Relaxed surfaces of LuTe3CuZn2Se (R3m)

Miller indices refer to the conventional cell with roughly a = 4.2 Å, c = 41.0 Å. A slab's termination, or an adsorbate's site, needn't be the most stable one. Unless it was free, the lattice is the bulk crystal's, which may come from another functional.

A (0 1 -1 14) slab (5 Cu, 5 Lu, 5 Se, 15 Te and 10 Zn atoms), relaxed in r2SCAN+rVV10 with the first 11 atoms held:
40
Lattice="4.2409 0 0 0 21.8226 0 0 0 25.3454" pbc="T T F"
Cu 0 18.371 10.804
Te 2.12 16.892 10.905
Se 0 10.092 12.167
Zn 2.12 5.663 12.48
Lu 2.12 11.904 12.488
Te 0 4.165 12.557
Zn 2.12 21.451 12.734
Te 0 19.945 12.801
Cu 2.12 15.487 13.078
Te 0 14.007 13.179
Se 2.12 7.208 14.44
Se 0 15.702 7.607
Te 0 9.844 7.765
Te 0 3.827 8.08
Lu 2.12 17.436 8.113
Te 0 19.577 8.345
Zn 2.12 11.08 8.449
Zn 2.12 5.06 8.76
Cu 2.12 20.659 9.169
Se 2.12 12.962 9.91
Zn 0 8.639 10.091
Lu 0 14.811 10.159
Te 2.12 7.135 10.317
Zn 0 2.497 10.375
Te 2.12 0.973 10.489
Te 2.12 1.294 14.842
Lu 0 9.065 14.765
Zn 0 2.823 14.855
Te 2.12 17.057 15.053
Zn 0 18.604 15.098
Te 2.12 11.166 15.472
Cu 0 12.736 15.472
Zn 2.12 21.199 16.567
Se 0 4.38 16.766
Zn 2.12 15.192 16.823
Lu 2.12 6.045 16.85
Cu 2.12 9.141 16.962
Te 0 20.003 17.338
Te 0 14.023 17.65
Te 0 8.145 17.91

A (11-20) slab (5 Cu, 5 Lu, 5 Se, 15 Te and 10 Zn atoms), relaxed in r2SCAN+rVV10:
40
Lattice="7.3455 0 0 2.4485 13.5079 0 0 0 23.7218" pbc="T T F"
Te 2.543 5.27 7.328
Te 4.948 1.54 7.408
Te 7.395 8.842 7.37
Se 4.685 12.145 7.668
Zn 7.674 6.317 8.079
Zn 5.166 9.833 8.125
Lu 9.708 13.418 8.119
Cu 2.969 2.947 8.186
Cu 5.971 2.566 9.527
Zn 3.569 5.992 9.608
Lu 3.604 0.028 9.673
Te 1.19 1.934 9.747
Te 6.046 5.132 9.683
Te 3.574 8.675 9.749
Zn 8.434 9.472 9.677
Se 8.426 12.002 9.945
Te 4.906 1.836 11.861
Cu 2.473 2.686 11.861
Te 2.414 5.224 11.861
Zn 7.24 5.957 11.861
Te 7.23 8.654 11.861
Zn 4.787 9.622 11.861
Se 4.863 12.121 11.861
Lu 2.448 13.502 11.861
Se 8.426 12.002 13.777
Lu 3.604 0.028 14.049
Te 1.19 1.934 13.974
Te 6.046 5.132 14.039
Te 3.574 8.675 13.973
Zn 8.434 9.472 14.045
Zn 3.569 5.992 14.114
Cu 5.971 2.566 14.195
Cu 2.969 2.947 15.535
Zn 7.674 6.317 15.643
Zn 5.166 9.833 15.596
Lu 9.708 13.418 15.603
Se 4.685 12.145 16.054
Te 4.948 1.54 16.314
Te 2.543 5.27 16.393
Te 7.395 8.842 16.352

A (0 1 -1 11) slab (4 Cu, 4 Lu, 4 Se, 12 Te and 8 Zn atoms), relaxed in r2SCAN+rVV10 with the first 11 atoms held:
32
Lattice="4.2409 0 0 2.1205 19.074 0 0 0 25.0995" pbc="T T F"
Te 4.241 0.488 10.759
Zn 4.241 11.194 11.06
Te 2.12 9.715 11.315
Zn 4.241 5.232 12.031
Te 2.12 3.745 12.278
Se 4.241 12.961 12.822
Lu 2.12 14.798 12.925
Cu 2.12 18.425 13.084
Te 4.241 16.969 13.36
Zn 2.12 8.601 13.661
Te 4.241 7.122 13.916
Se 4.241 17.942 7.637
Te 2.12 2.861 7.667
Lu 4.241 0.602 7.922
Te 4.241 12.109 8.576
Cu 4.241 3.54 8.986
Zn 2.12 13.43 9.063
Te 4.241 6.136 9.478
Zn 2.12 7.455 10.063
Cu 2.12 2.25 10.194
Se 2.12 15.523 10.211
Lu 4.241 17.359 10.31
Zn 2.12 2.633 14.744
Te 4.241 1.123 14.876
Lu 4.241 12.107 15.347
Se 2.12 10.376 15.369
Cu 4.241 15.781 15.722
Zn 4.241 5.41 15.85
Te 2.12 14.231 15.937
Te 2.12 4.336 16.76
Zn 2.12 18.467 16.808
Te 4.241 17.393 17.704

A (0001) slab (1 Cu, 1 Lu, 1 Se, 3 Te and 2 Zn atoms), relaxed in r2SCAN+rVV10 with the first 3 atoms held:
8
Lattice="4.2409 0 0 -2.1205 3.6727 0 0 0 26.2056" pbc="T T F"
Te 2.12 1.224 11.169
Zn 0 2.448 12.036
Se 0 2.448 14.531
Te 0 0 7.51
Zn 2.12 1.224 8.388
Lu 0 0 15.843
Cu 0 2.448 17.356
Te 2.12 1.224 18.001
